Relaxed point defects in La2O2Te (I4/mmm)

Each is one defect in a periodic cell, named by the atoms that it adds and removes. Nearby atoms may have rearranged, and its site needn't be the most stable one. Unless it was free, the lattice is the bulk crystal's, which may come from another functional.

Te in place of one La atom (La23O24Te13, charge -3), loosely relaxed in r2SCAN+rVV10:
60
Lattice="8.231 -8.231 0 10.2888 2.0578 -6.5297 10.2888 2.0578 6.5297" pbc="T T T"
Te 14.402 -2.056 -6.523
La 16.449 -4.152 -4.483
La 12.308 -0.011 -4.48
O 18.509 -3.801 -3.701
O 12.658 2.053 -3.711
O 16.281 -6.156 -3.411
O 10.302 -0.168 -3.392
O 14.366 -4.102 -3.208
O 22.631 -4.089 -3.228
O 8.203 -2.062 -3.235
O 12.354 -2.091 -3.214
O 16.407 -2.068 -3.221
O 20.601 -2.057 -3.235
O 14.387 -0.05 -3.213
O 18.486 -0.053 -3.245
O 6.165 -0.023 -3.226
O 16.406 2.028 -3.245
La 10.271 -6.189 -2.129
La 14.46 -6.174 -2.073
La 18.49 -2.2 -2.112
La 22.618 -2.071 -2.051
La 10.282 -1.999 -2.07
La 14.254 2.031 -2.112
La 18.475 2.015 -2.091
La 14.393 -2.064 -1.99
La 6.182 -2.045 -2.015
Te 18.899 -5.795 -1.231
Te 8.214 -4.103 -0.108
Te 4.122 -0.015 -0.105
Te 12.273 -4.195 -0.002
Te 24.607 -4.1 -0.012
Te 20.586 -0.067 -0.022
Te 16.52 0.059 0.032
Te 20.608 -4.084 0.072
Te 8.166 -0.067 0.068
Te 16.222 -3.924 0.18
Te 12.532 -0.253 0.187
La 10.279 -6.179 1.97
La 10.242 2.011 1.975
La 14.351 -6.195 2.092
La 6.124 -2.102 2.113
La 10.266 -2.107 2.09
La 18.474 -2.024 2.107
La 22.664 -2.027 2.137
La 14.437 2.016 2.105
La 18.564 2.102 2.117
La 14.389 -2.071 2.158
O 18.497 -4.132 3.216
O 22.624 -4.124 3.237
O 20.565 -2.068 3.243
O 10.248 -0.038 3.248
O 12.327 2.038 3.221
O 16.421 -6.212 3.253
O 14.39 -4.146 3.319
O 12.312 -2.067 3.329
O 16.459 -2.062 3.337
O 14.4 0.004 3.326
La 16.471 -4.154 4.441
La 12.305 0.014 4.44
Te 10.232 2.011 6.433

Te in place of one La atom (La23O24Te13, charge -5), relaxed in r2SCAN+rVV10:
60
Lattice="8.231 -8.231 0 10.2888 2.0578 -6.5297 10.2888 2.0578 6.5297" pbc="T T T"
Te 14.405 -2.049 -6.511
La 16.459 -4.095 -4.542
La 12.372 -0.007 -4.515
La 12.397 -4.092 -4.327
La 16.41 -0.074 -4.305
O 16.101 -6.161 -3.842
O 10.32 -0.346 -3.759
O 18.517 -3.818 -3.703
O 12.614 2.041 -3.615
O 12.407 -6.157 -3.209
O 10.303 -4.054 -3.215
O 22.617 -4.098 -3.228
O 12.39 -2.053 -3.161
O 20.606 -2.091 -3.228
O 8.204 -2.036 -3.206
O 18.499 -0.095 -3.173
O 6.207 -0.024 -3.192
O 16.387 2.035 -3.194
O 14.434 -4.087 -3.147
O 16.423 -2.099 -3.142
O 14.381 -0.047 -3.146
La 10.302 -6.157 -2.131
La 14.741 -6.173 -2.051
La 18.52 -2.297 -2.06
La 10.286 -1.816 -2.069
La 18.503 2.038 -2.127
La 14.228 2.053 -2.062
La 22.604 -2.087 -2.003
La 6.195 -2.028 -1.981
La 14.393 -2.076 -1.92
Te 9.976 1.967 -1.413
Te 8.235 -4.131 -0.113
Te 24.654 -4.116 -0.128
Te 4.107 0.01 -0.08
Te 20.572 -0.037 -0.116
Te 12.295 -4.154 0.044
Te 16.507 0.062 0.042
Te 20.734 -3.947 0.182
Te 12.508 -0.162 0.206
Te 16.255 -3.885 0.257
Te 7.989 -0.278 0.272
La 10.257 2.046 1.814
La 10.272 -6.215 1.991
La 18.54 2.056 1.971
La 14.338 -6.194 2.118
La 10.253 -2.127 2.125
La 18.533 -2 2.124
La 14.468 2.091 2.139
La 14.389 -2.038 2.202
O 16.444 -6.196 3.194
O 18.526 -4.11 3.184
O 10.257 -0.008 3.188
O 12.342 2.074 3.192
O 14.387 -4.132 3.333
O 12.308 -2.058 3.351
O 16.476 -2.043 3.358
O 14.403 0.041 3.351
La 16.502 -4.158 4.403
La 12.285 0.059 4.411
Te 10.281 2.041 6.391

Te in place of one La atom (La23O24Te13, charge -2, atomic moments summing to 0.6 μB), loosely relaxed in r2SCAN+rVV10:
60
Lattice="8.231 -8.231 0 10.2888 2.0578 -6.5297 10.2888 2.0578 6.5297" pbc="T T T"
La 16.493 -4.162 -4.439
La 12.295 0.034 -4.441
O 16.236 -6.177 -3.453
O 18.514 -3.895 -3.467
O 12.564 2.055 -3.472
O 10.28 -0.218 -3.446
O 14.374 -4.094 -3.24
O 12.364 -2.084 -3.25
O 16.423 -2.045 -3.249
O 14.41 -0.036 -3.245
La 10.299 -6.158 -2.075
La 14.438 -6.172 -2.104
La 6.167 -2.062 -2.06
La 18.503 -2.106 -2.112
La 22.629 -2.061 -2.072
La 10.288 -2.018 -2.104
La 14.352 2.044 -2.113
La 18.484 2.027 -2.075
La 14.395 -2.06 -2.041
Te 18.545 -6.145 -1.068
Te 20.539 -4.142 -0.072
Te 4.155 -0.016 -0.053
Te 12.304 -4.166 0.006
Te 8.212 -4.071 -0.048
Te 24.619 -4.111 -0.034
Te 20.582 -0.079 -0.035
Te 8.219 -0.012 -0.045
Te 16.499 0.045 0.014
Te 16.325 -3.988 0.075
Te 12.46 -0.139 0.078
La 10.244 -6.216 2.083
La 14.373 -6.172 2.081
La 6.127 -2.101 2.086
La 10.287 -2.082 2.086
La 14.397 -2.061 2.103
La 18.496 -2.042 2.093
La 22.666 -2.027 2.092
La 10.275 2.042 2.111
La 14.415 2.035 2.09
La 18.55 2.092 2.094
O 22.622 -4.113 3.238
O 8.209 -2.068 3.242
O 20.577 -2.067 3.241
O 6.162 -0.017 3.238
O 16.427 -6.188 3.288
O 12.367 -6.145 3.277
O 10.315 -4.09 3.27
O 14.403 -4.12 3.278
O 18.509 -4.106 3.281
O 12.341 -2.053 3.289
O 16.451 -2.072 3.296
O 10.273 -0.03 3.288
O 14.389 -0.006 3.289
O 18.48 -0.03 3.277
O 12.354 2.049 3.292
O 16.426 2.02 3.282
La 16.445 -4.122 4.478
La 12.339 -0.012 4.483
Te 14.401 -2.057 6.518
Te 10.264 2.044 6.466

Te in place of one La atom (La23O24Te13, charge -4, atomic moments summing to 0.6 μB), relaxed in r2SCAN+rVV10:
60
Lattice="8.231 -8.231 0 10.2888 2.0578 -6.5297 10.2888 2.0578 6.5297" pbc="T T T"
La 16.424 -4.147 -4.509
La 12.314 -0.036 -4.51
La 12.375 -4.085 -4.358
La 16.409 -0.051 -4.377
O 18.481 -3.771 -3.783
O 12.683 2.023 -3.782
O 16.25 -6.16 -3.482
O 10.3 -0.206 -3.479
O 12.371 -6.178 -3.228
O 10.279 -4.09 -3.224
O 14.387 -4.102 -3.182
O 22.608 -4.102 -3.206
O 8.2 -2.054 -3.242
O 12.358 -2.073 -3.188
O 16.398 -2.079 -3.196
O 20.592 -2.084 -3.212
O 14.378 -0.06 -3.192
O 18.484 -0.069 -3.229
O 6.17 -0.026 -3.235
O 16.391 2.026 -3.233
La 10.275 -6.183 -2.125
La 14.505 -6.178 -2.059
La 18.493 -2.287 -2.094
La 10.28 -1.952 -2.059
La 14.173 2.032 -2.096
La 18.479 2.022 -2.106
La 14.393 -2.067 -1.966
La 22.601 -2.091 -2.003
La 6.182 -2.043 -2.026
Te 18.892 -5.791 -1.343
Te 8.2 -4.077 -0.121
Te 4.147 -0.032 -0.116
Te 12.266 -4.2 0.023
Te 24.679 -4.131 -0.041
Te 16.491 0.034 0.039
Te 20.557 -0.008 -0.049
Te 24.678 -0.016 0.004
Te 8.127 -0.108 0.105
Te 16.232 -3.95 0.206
Te 20.748 -3.938 0.22
Te 12.501 -0.233 0.207
La 10.267 2.039 1.891
La 10.262 -6.198 1.976
La 14.337 -6.205 2.117
La 10.254 -2.122 2.117
La 18.5 -2.019 2.107
La 14.44 2.041 2.108
La 18.56 2.101 2.073
La 14.377 -2.08 2.174
O 16.436 -6.207 3.217
O 18.506 -4.131 3.199
O 10.251 -0.02 3.211
O 12.326 2.047 3.205
O 14.38 -4.155 3.338
O 12.304 -2.077 3.35
O 16.461 -2.067 3.332
O 14.392 0.005 3.322
La 16.48 -4.165 4.428
La 12.291 0.024 4.429
Te 10.267 2.042 6.414

La in place of one O atom (La25O23Te12, charge +1, atomic moments summing to 1.3 μB), relaxed in r2SCAN+rVV10:
60
Lattice="8.231 -8.231 0 10.2888 2.0578 -6.5297 10.2888 2.0578 6.5297" pbc="T T T"
La 16.421 -4.133 -4.998
La 12.419 -0.051 -4.592
O 10.369 -0.121 -3.379
O 12.392 2.016 -3.368
O 16.564 -6.198 -3.297
O 12.391 -2.088 -3.314
O 14.426 -0.018 -3.311
O 16.453 2.033 -3.252
O 14.519 -4.144 -3.242
O 22.591 -4.128 -3.233
O 16.567 -2.083 -3.245
O 8.253 -2.038 -3.247
La 14.31 -6.293 -2.097
La 10.293 -6.174 -2.062
La 16.757 -4.168 -2.079
La 10.315 -2.117 -2.096
La 14.347 -1.981 -2.082
La 18.714 -1.763 -2.064
La 10.507 1.724 -2.098
La 14.422 2.035 -2.088
La 18.533 2.104 -2.055
La 6.182 -2.034 -2.044
La 22.61 -2.042 -2.044
Te 20.372 -4.142 -0.13
Te 24.608 -4.155 -0.019
Te 8.271 -4.078 0.008
Te 12.37 -4.123 -0.022
Te 0.028 -0.006 0.001
Te 4.14 0.013 0.01
Te 12.401 -0.026 0.004
Te 16.49 -0.029 -0.022
Te 20.608 0.006 0.022
Te 8.261 0.084 -0.041
Te 16.327 -4.065 0.786
La 10.355 -6.169 2.022
La 10.342 -1.99 1.994
La 14.379 2.032 2.031
La 18.528 2.041 2.04
La 14.363 -6.183 2.136
La 18.511 -6.146 2.106
La 6.207 -2.072 2.053
La 22.69 -2.075 2.068
La 18.517 -2.04 2.12
La 14.362 -2.015 2.169
O 10.302 -4.083 3.177
O 22.629 -4.134 3.213
O 20.621 -2.067 3.244
O 8.285 -1.956 3.18
O 16.454 2.041 3.206
O 16.447 -6.207 3.332
O 18.561 -4.091 3.333
O 12.306 -2.021 3.299
O 10.305 0.028 3.255
O 14.387 0.051 3.29
O 12.354 2.077 3.254
O 14.309 -4.107 3.372
O 16.454 -1.975 3.357
La 16.442 -4.092 4.452
La 12.329 0.041 4.471
Te 14.399 -2.034 6.5

La in place of one O atom (La25O23Te12, charge +3), relaxed in r2SCAN+rVV10:
60
Lattice="8.231 -8.231 0 10.2888 2.0578 -6.5297 10.2888 2.0578 6.5297" pbc="T T T"
Te 18.503 -6.159 -6.517
La 16.313 -4.136 -5.038
La 12.419 -0.054 -4.561
O 12.398 -2.105 -3.288
O 8.247 -2.047 -3.259
O 10.371 -0.122 -3.316
O 14.435 -0.042 -3.28
O 12.37 2.001 -3.324
O 16.458 2.041 -3.266
O 16.57 -6.168 -3.182
O 14.588 -4.142 -3.247
O 22.591 -4.124 -3.247
O 16.583 -2.112 -3.147
La 16.923 -4.158 -2.257
La 10.267 -6.183 -2.073
La 10.295 -2.165 -2.08
La 22.634 -2.038 -2.067
La 14.437 2.044 -2.085
La 18.54 2.153 -2.061
La 14.279 -6.285 -2.044
La 6.178 -2.048 -2.046
La 14.317 -1.989 -2.034
La 18.766 -1.67 -1.962
La 10.554 1.644 -1.995
Te 20.362 -4.14 -0.175
Te 8.221 -4.121 0.019
Te 12.326 -4.135 -0.018
Te 24.619 -4.127 -0.024
Te 4.108 -0.01 0.021
Te 8.248 0.022 -0.018
Te 12.416 -0.038 0.018
Te 16.495 0.027 -0.005
Te 20.649 0.044 0.044
Te 16.284 -4.062 0.579
La 10.333 -6.174 2.046
La 10.336 -1.995 2
La 14.395 2.039 2.047
La 14.351 -6.185 2.097
La 18.515 -6.154 2.069
La 6.211 -2.053 2.078
La 22.671 -2.076 2.071
La 14.361 -2.005 2.135
La 18.51 -2.038 2.08
La 18.531 2.024 2.074
O 10.277 -4.08 3.218
O 22.641 -4.122 3.237
O 20.605 -2.081 3.221
O 8.286 -1.959 3.237
O 10.301 0.038 3.244
O 12.349 2.083 3.235
O 16.469 2.071 3.248
O 16.444 -6.172 3.273
O 14.345 -4.104 3.31
O 18.535 -4.093 3.269
O 12.313 -2.024 3.289
O 16.455 -2.002 3.303
O 14.397 0.052 3.286
La 16.459 -4.086 4.376
La 12.326 0.046 4.455
Te 14.409 -2.045 6.498

La in place of one O atom (La25O23Te12, charge +5), relaxed in r2SCAN+rVV10:
60
Lattice="8.231 -8.231 0 10.2888 2.0578 -6.5297 10.2888 2.0578 6.5297" pbc="T T T"
Te 18.43 -6.062 -6.394
La 15.921 -4.087 -5.14
La 12.364 -0.018 -4.452
O 14.469 -4.136 -3.437
O 12.352 -6.158 -3.265
O 12.372 -2.124 -3.259
O 14.43 -0.049 -3.258
O 16.711 -2.298 -3.192
O 20.336 -2.189 -3.219
O 8.241 -2.063 -3.246
O 10.344 -0.137 -3.176
O 6.24 0.075 -3.25
O 18.535 0.127 -3.188
O 12.15 2.153 -3.206
O 16.739 -5.966 -3.143
La 17.842 -4.126 -2.714
La 10.269 -6.212 -2.063
La 14.393 -6.15 -2.085
La 14.407 -2.105 -2.103
La 22.61 -2.076 -2.109
La 6.174 -2.039 -2.058
La 14.405 2.064 -2.099
La 10.286 -2.24 -2.025
La 18.518 2.239 -2.048
La 18.728 -1.418 -1.647
La 10.514 1.409 -1.64
Te 20.388 -4.109 -0.16
Te 24.522 -4.174 -0.084
Te 12.351 -4.14 -0.011
Te 16.434 -4.091 0.021
Te 4.105 -0.024 0.018
Te 16.443 0.103 0.045
Te 8.164 -4.199 0.101
Te 8.193 -0.068 0.053
Te 12.501 -0.144 0.086
Te 20.681 0.156 0.113
La 10.488 -6.184 1.893
La 14.408 -6.179 2.031
La 22.535 -2.086 2.042
La 18.531 -6.154 2.076
La 18.479 -2.051 2.091
La 6.214 -2.043 2.11
La 10.261 -2.04 2.058
La 14.375 -2.048 2.103
La 18.574 2.049 2.137
La 14.415 2.058 2.097
O 12.326 -6.185 3.208
O 16.453 -6.13 3.22
O 14.366 -4.123 3.244
O 18.504 -4.111 3.246
O 12.265 -2.089 3.27
O 20.547 -2.11 3.25
O 16.45 -2.038 3.263
O 6.161 0.012 3.259
O 10.276 0.036 3.258
O 14.404 0.024 3.275
O 12.339 2.077 3.252
La 16.455 -4.081 4.377
La 12.326 0.025 4.437
Te 14.299 -1.968 6.433

La in place of one O atom (La25O23Te12, charge -1), loosely relaxed in r2SCAN+rVV10:
60
Lattice="8.231 -8.231 0 10.2888 2.0578 -6.5297 10.2888 2.0578 6.5297" pbc="T T T"
La 16.215 -4.135 -5.099
La 12.353 0.024 -4.454
La 20.439 -4.118 -4.333
O 16.29 -6.133 -3.492
O 16.312 -2.085 -3.471
O 14.385 -4.11 -3.329
O 12.344 -2.043 -3.273
O 14.405 -0.004 -3.276
O 16.475 2.031 -3.27
O 12.354 -6.177 -3.246
O 10.309 -4.111 -3.224
O 22.614 -4.132 -3.243
O 8.255 -2.029 -3.244
O 10.319 0.016 -3.22
O 18.554 -0.011 -3.24
O 12.405 2.03 -3.243
La 17.212 -4.111 -2.545
La 14.416 -6.169 -2.085
La 14.414 -2.053 -2.103
La 22.664 -2.064 -2.078
La 6.182 -2.035 -2.06
La 14.435 2.038 -2.079
La 18.524 2.052 -2.071
La 10.312 -6.175 -2.019
La 10.304 -2.052 -2.05
La 18.765 -1.894 -1.784
La 10.529 1.903 -1.78
Te 24.613 -4.174 -0.103
Te 8.225 -4.112 -0.047
Te 12.34 -4.116 0.003
Te 4.123 -0.019 0.005
Te 8.234 0.005 0.003
Te 12.41 -0.047 0.043
Te 16.479 -0.002 0.005
Te 20.61 -4.092 0.062
Te 20.621 0.072 0.054
Te 16.432 -4.126 0.374
La 14.361 -6.207 2.078
La 6.2 -2.108 2.065
La 10.299 -2.078 2.069
La 22.628 -2.064 2.092
La 14.403 -2.044 2.085
La 18.541 -2.036 2.134
La 10.303 2.046 2.119
La 14.409 2.061 2.085
La 18.544 2.101 2.091
O 16.461 -6.204 3.273
O 10.353 -4.081 3.287
O 14.392 -4.123 3.252
O 18.559 -4.113 3.288
O 12.351 -2.044 3.265
O 16.471 -2.026 3.286
O 10.3 -0.017 3.262
O 14.409 0.015 3.265
O 16.458 2.05 3.268
O 12.366 2.058 3.284
La 16.475 -4.12 4.394
La 12.356 0.005 4.46
Te 14.327 -2.012 6.424
Te 18.523 -6.169 6.482

La in place of one O atom (La25O23Te12, charge -3), relaxed in r2SCAN+rVV10:
60
Lattice="8.231 -8.231 0 10.2888 2.0578 -6.5297 10.2888 2.0578 6.5297" pbc="T T T"
La 16.417 -4.14 -4.843
La 12.455 -0.102 -4.555
La 20.471 -4.127 -4.389
O 10.361 -0.191 -3.44
O 12.462 1.931 -3.404
O 16.522 -6.205 -3.282
O 12.41 -2.116 -3.265
O 16.507 -2.066 -3.272
O 14.452 -0.068 -3.261
O 6.197 0.005 -3.271
O 12.375 -6.181 -3.217
O 14.417 -4.143 -3.214
O 16.426 2.033 -3.242
O 22.56 -4.121 -3.138
La 10.263 -6.163 -2.067
La 17.478 -4.149 -2.11
La 10.297 -2.149 -2.141
La 6.199 -2.037 -2.062
La 18.712 -1.689 -2.063
La 10.518 1.645 -2.067
La 14.392 2.018 -2.058
La 18.526 2.129 -2.098
La 14.482 -6.179 -2.035
La 14.481 -2.104 -2.032
La 22.568 -2.031 -2.022
Te 8.219 -4.105 -0.039
Te 12.234 -4.127 -0.014
Te 20.557 -4.137 0.014
Te 24.641 -4.114 -0.022
Te 12.437 -0.055 0.026
Te 4.155 0.012 -0.002
Te 8.258 0 -0.031
Te 16.496 0.005 0.006
Te 20.614 0.037 0.015
Te 16.034 -4.103 0.535
La 18.453 -6.093 1.987
La 18.457 -2.098 1.999
La 10.346 -1.98 1.965
La 18.52 2.064 2.044
La 6.179 -2.093 2.057
La 22.712 -2.105 2.099
La 14.406 2.096 2.089
La 14.271 -6.167 2.162
La 14.35 -2.018 2.184
O 10.361 -4.003 3.145
O 8.29 -1.886 3.116
O 20.579 -2.085 3.204
O 18.514 -0.021 3.218
O 10.291 0.083 3.197
O 12.33 2.107 3.236
O 16.406 -6.175 3.286
O 18.494 -4.098 3.27
O 12.294 -1.978 3.313
O 16.432 -2.009 3.319
O 14.395 0.072 3.31
O 14.284 -4.094 3.394
La 12.302 0.091 4.448
La 16.425 -4.098 4.49
Te 14.379 -2.049 6.483
Te 10.296 2.051 6.499

La in place of one O atom (La25O23Te12, charge +2, atomic moments summing to 0.6 μB), loosely relaxed in r2SCAN+rVV10:
60
Lattice="8.231 -8.231 0 10.2888 2.0578 -6.5297 10.2888 2.0578 6.5297" pbc="T T T"
Te 18.525 -6.167 -6.52
La 16.375 -4.098 -5.039
La 12.448 -0.079 -4.58
O 12.426 1.993 -3.367
O 12.419 -2.11 -3.289
O 10.397 -0.135 -3.349
O 14.459 -0.053 -3.288
O 16.55 -6.23 -3.242
O 14.576 -4.161 -3.211
O 22.6 -4.12 -3.242
O 16.596 -2.151 -3.167
O 8.251 -2.036 -3.246
La 16.896 -4.31 -2.186
La 14.26 -6.305 -2.065
La 10.262 -6.177 -2.073
La 10.316 -2.145 -2.084
La 22.614 -2.038 -2.051
La 10.605 1.66 -2.058
La 14.459 2.039 -2.094
La 18.532 2.146 -2.067
La 6.174 -2.031 -2.038
La 14.366 -2.009 -2.042
La 18.719 -1.728 -1.991
Te 20.351 -4.149 -0.159
Te 8.25 -4.079 0.017
Te 12.331 -4.127 -0.018
Te 24.596 -4.122 -0.019
Te 12.422 -0.056 0.009
Te 4.121 0.001 0.018
Te 16.492 0.025 -0.01
Te 20.625 0.022 0.036
Te 8.259 0.09 -0.039
Te 16.27 -3.967 0.633
La 10.354 -6.17 2.039
La 10.327 -1.995 2.008
La 14.374 2.034 2.031
La 14.36 -6.16 2.098
La 18.491 -6.129 2.07
La 6.219 -2.079 2.072
La 22.688 -2.075 2.077
La 18.502 -2.029 2.106
La 18.53 2.024 2.055
La 14.347 -1.995 2.172
O 10.276 -4.083 3.214
O 22.625 -4.133 3.224
O 20.613 -2.072 3.231
O 8.281 -1.967 3.231
O 10.287 0.048 3.238
O 12.332 2.089 3.233
O 16.448 2.056 3.224
O 16.435 -6.165 3.282
O 14.319 -4.093 3.333
O 18.53 -4.081 3.293
O 12.29 -2.014 3.304
O 16.446 -1.971 3.341
O 6.177 -0.014 3.25
O 14.376 0.065 3.298
La 16.432 -4.077 4.424
La 12.307 0.06 4.464
Te 14.391 -2.025 6.493

La in place of one O atom (La25O23Te12, charge +4, atomic moments summing to 0.5 μB), loosely relaxed in r2SCAN+rVV10:
60
Lattice="8.231 -8.231 0 10.2888 2.0578 -6.5297 10.2888 2.0578 6.5297" pbc="T T T"
Te 18.462 -6.132 -6.478
La 16.151 -4.127 -5.142
La 12.423 -0.058 -4.54
O 12.363 -6.164 -3.278
O 14.667 -4.144 -3.287
O 22.586 -4.127 -3.259
O 8.251 -2.058 -3.253
O 12.409 -2.135 -3.275
O 10.382 -0.151 -3.286
O 14.444 -0.055 -3.275
O 6.195 0.028 -3.267
O 12.341 1.996 -3.291
O 16.457 2.051 -3.265
O 16.621 -6.16 -3.131
O 16.628 -2.121 -3.126
La 17.07 -4.148 -2.317
La 10.264 -6.192 -2.066
La 10.294 -2.2 -2.063
La 22.631 -2.035 -2.081
La 14.436 2.038 -2.086
La 18.538 2.191 -2.063
La 14.309 -6.27 -2.033
La 6.181 -2.048 -2.049
La 14.346 -2.006 -2.037
La 18.779 -1.563 -1.88
La 10.574 1.543 -1.903
Te 20.33 -4.13 -0.219
Te 8.187 -4.154 0.045
Te 12.316 -4.143 -0.016
Te 24.572 -4.139 -0.045
Te 12.452 -0.074 0.044
Te 4.097 -0.011 0.023
Te 8.242 -0.005 -0.009
Te 16.494 0.058 0.009
Te 20.663 0.066 0.062
Te 16.26 -4.065 0.454
La 10.33 -1.993 2.003
La 10.348 -6.176 2.057
La 14.346 -6.19 2.077
La 18.522 -6.155 2.056
La 22.629 -2.08 2.07
La 6.22 -2.044 2.082
La 14.356 -2.005 2.127
La 18.501 -2.035 2.07
La 14.403 2.045 2.068
La 18.548 2.025 2.098
O 16.443 -6.156 3.239
O 10.242 -4.08 3.244
O 18.525 -4.096 3.24
O 20.591 -2.095 3.219
O 10.298 0.051 3.247
O 12.346 2.092 3.236
O 14.347 -4.108 3.283
O 12.306 -2.024 3.286
O 16.454 -2.008 3.278
O 8.287 -1.931 3.255
O 14.399 0.052 3.288
La 16.459 -4.082 4.34
La 12.324 0.05 4.451
Te 14.372 -2.028 6.467

La in place of one O atom (La25O23Te12, charge -2, atomic moments summing to 0.5 μB), relaxed in r2SCAN+rVV10:
60
Lattice="8.231 -8.231 0 10.2888 2.0578 -6.5297 10.2888 2.0578 6.5297" pbc="T T T"
La 16.386 -4.14 -4.944
La 12.441 -0.084 -4.536
La 20.435 -4.126 -4.357
O 10.358 -0.158 -3.397
O 12.43 1.941 -3.356
O 16.501 -6.21 -3.325
O 12.405 -2.106 -3.265
O 16.499 -2.057 -3.307
O 14.446 -0.053 -3.265
O 6.193 0.004 -3.268
O 12.379 -6.18 -3.216
O 14.441 -4.139 -3.238
O 22.554 -4.125 -3.174
O 16.435 2.036 -3.248
La 17.392 -4.148 -2.271
La 10.304 -2.141 -2.115
La 6.192 -2.034 -2.056
La 14.405 2.021 -2.07
La 18.525 2.121 -2.088
La 10.282 -6.166 -2.042
La 14.477 -6.181 -2.036
La 14.475 -2.093 -2.045
La 22.585 -2.035 -2.035
La 18.716 -1.703 -2.013
La 10.506 1.662 -2.016
Te 8.221 -4.1 -0.043
Te 12.274 -4.118 -0.003
Te 20.499 -4.113 -0.001
Te 24.608 -4.143 -0.039
Te 4.154 0.005 0.002
Te 8.262 0.017 -0.018
Te 12.44 -0.047 0.027
Te 16.496 -0.003 0.008
Te 20.619 0.038 0.025
Te 16.134 -4.107 0.494
La 18.467 -6.106 2.041
La 10.342 -1.995 1.981
La 18.522 2.057 2.043
La 14.288 -6.171 2.143
La 6.183 -2.087 2.051
La 18.474 -2.086 2.056
La 22.705 -2.1 2.106
La 14.409 2.092 2.096
La 14.358 -2.024 2.163
O 10.339 -4.016 3.181
O 20.586 -2.082 3.23
O 8.289 -1.922 3.151
O 18.521 -0.014 3.24
O 10.295 0.068 3.215
O 12.336 2.1 3.247
O 16.415 -6.18 3.287
O 18.511 -4.099 3.286
O 12.303 -1.99 3.304
O 16.439 -2.007 3.316
O 14.395 0.064 3.298
O 14.299 -4.1 3.358
La 16.426 -4.098 4.471
La 12.314 0.072 4.454
Te 14.374 -2.03 6.471
Te 10.298 2.047 6.496

La in place of one Te atom (La25O24Te11, charge +1, atomic moments summing to 1.9 μB), loosely relaxed in r2SCAN+rVV10:
60
Lattice="8.231 -8.231 0 10.2888 2.0578 -6.5297 10.2888 2.0578 6.5297" pbc="T T T"
La 16.431 -4.097 -4.341
La 12.356 -0.021 -4.338
O 16.43 -6.183 -3.171
O 14.375 -4.104 -3.198
O 18.516 -4.095 -3.164
O 22.675 -4.099 -3.203
O 8.196 -2.107 -3.204
O 12.349 -2.076 -3.202
O 16.443 -2.037 -3.206
O 20.587 -2.008 -3.205
O 6.113 -0.02 -3.2
O 10.268 -0.021 -3.161
O 14.415 -0.009 -3.199
O 12.355 2.065 -3.17
La 10.317 -6.132 -2.213
La 6.116 -2.103 -2.078
La 22.672 -2.011 -2.081
La 14.366 -6.176 -2.038
La 18.51 -6.172 -2.015
La 10.276 -2.086 -2.041
La 14.396 -2.056 -1.994
La 18.513 -2.028 -2.041
La 14.423 2.064 -2.04
La 8.231 -8.218 -0.002
Te 8.227 -4.511 -0.004
Te 12.323 -4.129 -0.005
Te 16.462 -4.131 -0.004
Te 25.08 -4.118 -0.004
Te 20.69 -4 -0.008
Te 8.093 -0.117 0.001
Te 3.713 0.015 -0.006
Te 12.326 0.02 -0.006
Te 16.464 0.012 0
Te 24.682 -0.002 -0.002
Te 20.567 0.4 -0.008
La 14.367 -6.177 2.027
La 18.511 -6.171 2.004
La 10.275 -2.088 2.028
La 14.393 -2.059 1.984
La 18.512 -2.029 2.029
La 14.423 2.062 2.027
La 6.116 -2.104 2.069
La 22.674 -2.01 2.065
La 10.309 -6.142 2.196
La 18.48 2.025 2.193
O 10.274 -0.02 3.149
O 16.434 -6.178 3.157
O 14.373 -4.105 3.188
O 18.521 -4.092 3.153
O 22.681 -4.093 3.183
O 8.2 -2.107 3.192
O 12.345 -2.08 3.191
O 16.441 -2.038 3.19
O 20.593 -2.003 3.185
O 6.115 -0.015 3.188
O 14.416 -0.01 3.183
O 12.358 2.07 3.161
La 16.431 -4.091 4.327
La 8.193 -0.03 4.318
La 12.361 -0.021 4.326

La in place of one Te atom (La25O24Te11, charge +3, atomic moments summing to 0.9 μB), relaxed in r2SCAN+rVV10:
60
Lattice="8.231 -8.231 0 10.2888 2.0578 -6.5297 10.2888 2.0578 6.5297" pbc="T T T"
La 16.446 -4.076 -4.263
La 20.606 -4.046 -4.253
La 12.345 -0.061 -4.266
La 8.189 -0.054 -4.249
O 14.382 -4.099 -3.179
O 22.691 -4.089 -3.175
O 8.191 -2.126 -3.169
O 12.35 -2.09 -3.159
O 16.443 -2.028 -3.166
O 20.596 -1.985 -3.169
O 6.097 -0.023 -3.17
O 14.407 -0.017 -3.185
O 12.338 2.065 -3.184
O 16.444 -6.182 -3.142
O 18.526 -4.077 -3.11
O 10.268 -0.038 -3.107
La 6.095 -2.121 -2.088
La 22.695 -1.985 -2.085
La 14.366 -6.164 -2.031
La 18.514 -6.172 -1.981
La 10.274 -2.11 -2.008
La 14.398 -2.058 -1.95
La 18.513 -2.008 -2.007
La 14.418 2.051 -2.042
Te 8.232 -4.709 0.002
Te 12.314 -4.165 -0.002
Te 16.483 -4.137 0
Te 25.389 -4.115 -0.01
Te 20.762 -3.959 -0.016
Te 8.029 -0.156 0.006
Te 3.399 0.004 -0.002
Te 12.306 0.027 -0.007
Te 16.474 0.052 -0.011
Te 20.558 0.597 -0.012
La 14.39 -2.054 1.937
La 14.373 -6.165 2.03
La 18.509 -6.171 1.971
La 10.276 -2.107 1.996
La 18.513 -2.003 1.996
La 14.425 2.052 2.02
La 6.095 -2.131 2.073
La 22.695 -1.993 2.077
O 18.521 -4.073 3.097
O 16.438 -2.023 3.147
O 10.264 -0.037 3.099
O 12.346 2.07 3.135
O 16.453 -6.178 3.174
O 14.383 -4.096 3.172
O 22.693 -4.09 3.161
O 8.194 -2.129 3.158
O 12.347 -2.087 3.153
O 20.598 -1.986 3.155
O 6.1 -0.026 3.162
O 14.408 -0.014 3.167
La 20.601 -4.055 4.238
La 8.183 -0.069 4.241
La 16.443 -4.051 4.255
La 12.345 -0.04 4.25
La 18.515 -6.172 6.5
Te 14.394 -2.054 6.522
